Relaxed structures from a DFT study of Al(CH3)ClF adsorbed on Al/Ir-terminated IrAl(110)

They can include metastable forms and reference structures, such as a clean host or a free molecule. Learned potentials proposed many of the starting structures, and made any amorphous part.

A slab (Al33CClFH3Ir32), relaxed in rev-vdW-DF2 with the first 32 atoms held:
71
Lattice="10.4141 0 0 -3.4714 9.8185 0 0 0 25" pbc="T T F"
Ir 0.868 1.227 6
Al 3.471 1.227 6
Ir 6.075 1.227 6
Al 8.678 1.227 6
Al 0 3.682 6
Ir 2.603 3.682 6
Al 5.207 3.682 6
Ir 7.81 3.682 6
Ir -0.868 6.136 6
Al 1.736 6.136 6
Ir 4.339 6.136 6
Al 6.943 6.136 6
Al -1.736 8.591 6
Ir 0.868 8.591 6
Al 3.471 8.591 6
Ir 6.075 8.591 6
Al 0 0 8.126
Ir 2.603 0 8.126
Al 5.207 0 8.126
Ir 7.81 0 8.126
Ir -0.868 2.455 8.126
Al 1.736 2.455 8.126
Ir 4.339 2.455 8.126
Al 6.943 2.455 8.126
Al -1.736 4.909 8.126
Ir 0.868 4.909 8.126
Al 3.471 4.909 8.126
Ir 6.075 4.909 8.126
Ir -2.603 7.364 8.126
Al 0 7.364 8.126
Ir 2.603 7.364 8.126
Al 5.207 7.364 8.126
Ir 0.869 1.225 10.195
Ir 6.061 1.235 10.207
Ir 2.616 3.667 10.193
Ir 7.785 3.698 10.22
Ir -0.868 6.141 10.196
Ir 4.359 6.12 10.213
Ir 0.868 8.587 10.2
Ir 6.084 8.589 10.188
Al 3.465 1.212 10.269
Al 8.669 1.238 10.28
Al 0 3.684 10.258
Al 5.218 3.675 10.309
Al 1.737 6.133 10.274
Al 6.952 6.141 10.293
Al -1.73 8.596 10.261
Al 3.469 8.591 10.252
Ir -0.844 2.472 12.267
Ir 4.344 2.46 12.349
Ir 0.858 4.895 12.269
Ir -2.571 7.4 12.273
Ir 2.634 7.363 12.267
Ir -0.869 9.807 12.277
Ir 4.335 9.794 12.255
Ir 6.129 4.877 12.356
Al 5.231 7.38 12.45
Al -0.003 0.023 12.51
Al 5.211 0.009 12.506
Al 1.762 2.455 12.54
Al -1.712 4.917 12.501
Al 3.422 4.891 12.451
Al 0.034 7.358 12.523
Al 7.019 2.377 12.782
F 6.726 2.361 14.643
Al 4.966 2.877 14.707
Cl 5.561 5.124 14.825
H 3.954 1.264 16.4
C 4.111 2.354 16.377
H 3.124 2.834 16.475
H 4.717 2.637 17.251

A slab (Al33CClFH3Ir32), relaxed in rev-vdW-DF2 with the first 32 atoms held:
71
Lattice="10.4141 0 0 -3.4714 9.8185 0 0 0 25" pbc="T T F"
Ir 0.868 1.227 6
Al 3.471 1.227 6
Ir 6.075 1.227 6
Al 8.678 1.227 6
Al 0 3.682 6
Ir 2.603 3.682 6
Al 5.207 3.682 6
Ir 7.81 3.682 6
Ir -0.868 6.136 6
Al 1.736 6.136 6
Ir 4.339 6.136 6
Al 6.943 6.136 6
Al -1.736 8.591 6
Ir 0.868 8.591 6
Al 3.471 8.591 6
Ir 6.075 8.591 6
Al 0 0 8.126
Ir 2.603 0 8.126
Al 5.207 0 8.126
Ir 7.81 0 8.126
Ir -0.868 2.455 8.126
Al 1.736 2.455 8.126
Ir 4.339 2.455 8.126
Al 6.943 2.455 8.126
Al -1.736 4.909 8.126
Ir 0.868 4.909 8.126
Al 3.471 4.909 8.126
Ir 6.075 4.909 8.126
Ir -2.603 7.364 8.126
Al 0 7.364 8.126
Ir 2.603 7.364 8.126
Al 5.207 7.364 8.126
Ir 0.868 1.226 10.193
Ir 6.066 1.24 10.21
Ir 2.613 3.674 10.197
Ir 7.766 3.703 10.238
Ir -0.875 6.14 10.195
Ir 4.375 6.109 10.221
Ir 0.866 8.59 10.197
Ir 6.082 8.586 10.189
Al 3.465 1.215 10.253
Al 8.674 1.235 10.276
Al 0 3.686 10.253
Al 5.214 3.68 10.327
Al 1.736 6.137 10.271
Al 6.947 6.139 10.3
Al -1.728 8.603 10.261
Al 3.468 8.592 10.251
Ir 2.611 0.018 12.273
Ir -0.838 2.476 12.26
Ir 4.33 2.458 12.329
Ir 0.85 4.904 12.267
Ir -2.571 7.408 12.267
Ir 2.608 7.386 12.263
Ir 4.335 9.792 12.256
Al 3.41 4.929 12.447
Al -0.002 0.029 12.508
Al 5.212 0.022 12.539
Al -1.725 4.907 12.461
Ir 6.08 4.965 12.514
Al 0.024 7.374 12.52
Al 5.2 7.392 12.456
Al 1.752 2.469 12.566
Al 7.042 2.369 12.707
Al 5.193 3.391 14.426
F 6.735 2.466 14.609
C 6.306 5.463 14.683
H 7.097 6.229 14.692
H 5.42 5.921 15.145
H 6.704 4.701 15.382
Cl 4.1 3.51 16.233

A slab (Al33CClFH3Ir32), relaxed in rev-vdW-DF2 with the first 32 atoms held:
71
Lattice="10.4141 0 0 -3.4714 9.8185 0 0 0 25" pbc="T T F"
Ir 0.868 1.227 6
Al 3.471 1.227 6
Ir 6.075 1.227 6
Al 8.678 1.227 6
Al 0 3.682 6
Ir 2.603 3.682 6
Al 5.207 3.682 6
Ir 7.81 3.682 6
Ir -0.868 6.136 6
Al 1.736 6.136 6
Ir 4.339 6.136 6
Al 6.943 6.136 6
Al -1.736 8.591 6
Ir 0.868 8.591 6
Al 3.471 8.591 6
Ir 6.075 8.591 6
Al 0 0 8.126
Ir 2.603 0 8.126
Al 5.207 0 8.126
Ir 7.81 0 8.126
Ir -0.868 2.455 8.126
Al 1.736 2.455 8.126
Ir 4.339 2.455 8.126
Al 6.943 2.455 8.126
Al -1.736 4.909 8.126
Ir 0.868 4.909 8.126
Al 3.471 4.909 8.126
Ir 6.075 4.909 8.126
Ir -2.603 7.364 8.126
Al 0 7.364 8.126
Ir 2.603 7.364 8.126
Al 5.207 7.364 8.126
Ir 0.874 1.222 10.195
Ir 6.074 1.227 10.193
Ir 2.603 3.68 10.197
Ir 7.8 3.688 10.197
Ir 4.354 6.133 10.21
Ir -0.906 6.161 10.221
Ir 0.86 8.597 10.189
Ir 6.11 8.556 10.238
Al 3.48 1.238 10.261
Al 8.682 1.229 10.253
Al 0.001 3.683 10.271
Al 5.198 3.672 10.253
Al 1.738 6.134 10.251
Al 6.938 6.142 10.328
Al -1.735 8.596 10.3
Al 3.48 8.589 10.276
Ir 2.636 0.045 12.266
Ir 7.821 0.035 12.26
Ir 9.548 2.436 12.267
Ir 4.354 2.468 12.273
Ir 0.887 4.921 12.263
Ir 6.082 4.902 12.329
Ir 2.58 7.351 12.256
Al -1.697 4.857 12.447
Al 5.235 0.008 12.508
Al 10.41 0.009 12.461
Al 1.738 2.481 12.519
Al 3.491 4.921 12.539
Ir -2.552 7.387 12.512
Al 0.029 7.367 12.456
Al 6.951 2.475 12.566
Al 5.093 7.428 12.707
Al 6.676 6.029 14.426
F 5.288 7.172 14.61
C -2.157 7.757 14.685
H -1.708 8.762 14.696
H -1.421 7.08 15.14
H 7.409 7.87 15.389
Cl 7.152 5.028 16.229

A slab (Al33CClFH3Ir32), relaxed in rev-vdW-DF2 with the first 32 atoms held:
71
Lattice="10.4141 0 0 -3.4714 9.8185 0 0 0 25" pbc="T T F"
Ir 0.868 1.227 6
Al 3.471 1.227 6
Ir 6.075 1.227 6
Al 8.678 1.227 6
Al 0 3.682 6
Ir 2.603 3.682 6
Al 5.207 3.682 6
Ir 7.81 3.682 6
Ir -0.868 6.136 6
Al 1.736 6.136 6
Ir 4.339 6.136 6
Al 6.943 6.136 6
Al -1.736 8.591 6
Ir 0.868 8.591 6
Al 3.471 8.591 6
Ir 6.075 8.591 6
Al 0 0 8.126
Ir 2.603 0 8.126
Al 5.207 0 8.126
Ir 7.81 0 8.126
Ir -0.868 2.455 8.126
Al 1.736 2.455 8.126
Ir 4.339 2.455 8.126
Al 6.943 2.455 8.126
Al -1.736 4.909 8.126
Ir 0.868 4.909 8.126
Al 3.471 4.909 8.126
Ir 6.075 4.909 8.126
Ir -2.603 7.364 8.126
Al 0 7.364 8.126
Ir 2.603 7.364 8.126
Al 5.207 7.364 8.126
Ir 0.876 1.221 10.189
Ir 6.073 1.227 10.197
Ir 2.605 3.681 10.193
Ir 7.801 3.694 10.211
Ir 4.351 6.127 10.198
Ir -0.913 6.16 10.24
Ir 0.86 8.594 10.196
Ir 6.11 8.565 10.221
Al 3.48 1.238 10.263
Al 8.675 1.228 10.251
Al -0.003 3.689 10.272
Al 5.201 3.67 10.257
Al 1.737 6.142 10.253
Al 6.948 6.137 10.324
Al -1.732 8.592 10.304
Al 3.471 8.592 10.27
Ir 2.637 0.042 12.268
Ir 7.818 0.017 12.263
Ir 9.545 2.428 12.253
Ir 4.349 2.47 12.277
Ir 0.903 4.929 12.256
Ir 6.079 4.911 12.334
Ir 2.589 7.359 12.268
Al -0.006 0.02 12.45
Al 5.149 7.381 12.443
Al 5.234 0.007 12.525
Al 1.739 2.481 12.504
Al 6.946 2.468 12.54
Ir -2.578 7.403 12.526
Al 0.018 7.364 12.48
Al -1.658 4.848 12.628
Al 3.497 4.924 12.568
Al 6.856 5.868 14.457
C -2.469 8.025 14.664
H -1.684 8.795 14.702
H 7.024 8.473 15.064
Cl 8.598 4.678 15.2
H -2.108 7.274 15.393
F 5.822 6.277 15.703

A slab (Al33CClFH3Ir32), relaxed in rev-vdW-DF2 with the first 32 atoms held:
71
Lattice="10.4141 0 0 -3.4714 9.8185 0 0 0 25" pbc="T T F"
Ir 0.868 1.227 6
Al 3.471 1.227 6
Ir 6.075 1.227 6
Al 8.678 1.227 6
Al 0 3.682 6
Ir 2.603 3.682 6
Al 5.207 3.682 6
Ir 7.81 3.682 6
Ir -0.868 6.136 6
Al 1.736 6.136 6
Ir 4.339 6.136 6
Al 6.943 6.136 6
Al -1.736 8.591 6
Ir 0.868 8.591 6
Al 3.471 8.591 6
Ir 6.075 8.591 6
Al 0 0 8.126
Ir 2.603 0 8.126
Al 5.207 0 8.126
Ir 7.81 0 8.126
Ir -0.868 2.455 8.126
Al 1.736 2.455 8.126
Ir 4.339 2.455 8.126
Al 6.943 2.455 8.126
Al -1.736 4.909 8.126
Ir 0.868 4.909 8.126
Al 3.471 4.909 8.126
Ir 6.075 4.909 8.126
Ir -2.603 7.364 8.126
Al 0 7.364 8.126
Ir 2.603 7.364 8.126
Al 5.207 7.364 8.126
Ir 0.861 1.234 10.195
Ir 6.075 1.23 10.197
Ir 2.585 3.693 10.22
Ir 7.816 3.681 10.198
Ir -0.852 6.118 10.224
Ir 4.324 6.151 10.189
Ir 0.875 8.59 10.187
Ir 6.075 8.592 10.193
Al 3.468 1.223 10.261
Al 8.678 1.226 10.268
Al -0.003 3.68 10.313
Al 5.208 3.686 10.27
Al 1.726 6.13 10.274
Al 6.93 6.142 10.273
Al -1.74 8.587 10.279
Al 3.497 8.611 10.264
Ir 2.588 0.014 12.271
Ir 7.827 0.001 12.279
Ir 4.309 2.45 12.265
Ir 9.516 2.425 12.291
Ir 6.066 4.929 12.268
Ir 2.594 7.407 12.28
Ir 7.757 7.361 12.286
Al 3.51 4.931 12.431
Ir 0.834 4.989 12.363
Al 5.192 0.005 12.506
Al 1.701 2.437 12.456
Al 6.909 2.455 12.515
Al 8.654 4.899 12.513
Al -0.032 7.43 12.489
Al 6.927 9.788 12.537
Al 5.174 7.33 12.92
Al 2.842 7.136 14.694
Cl 1.878 4.925 14.777
F 4.684 7.094 14.764
C 2.178 8.01 16.302
H 1.08 8.087 16.29
H 2.59 9.029 16.377
H 2.468 7.459 17.21
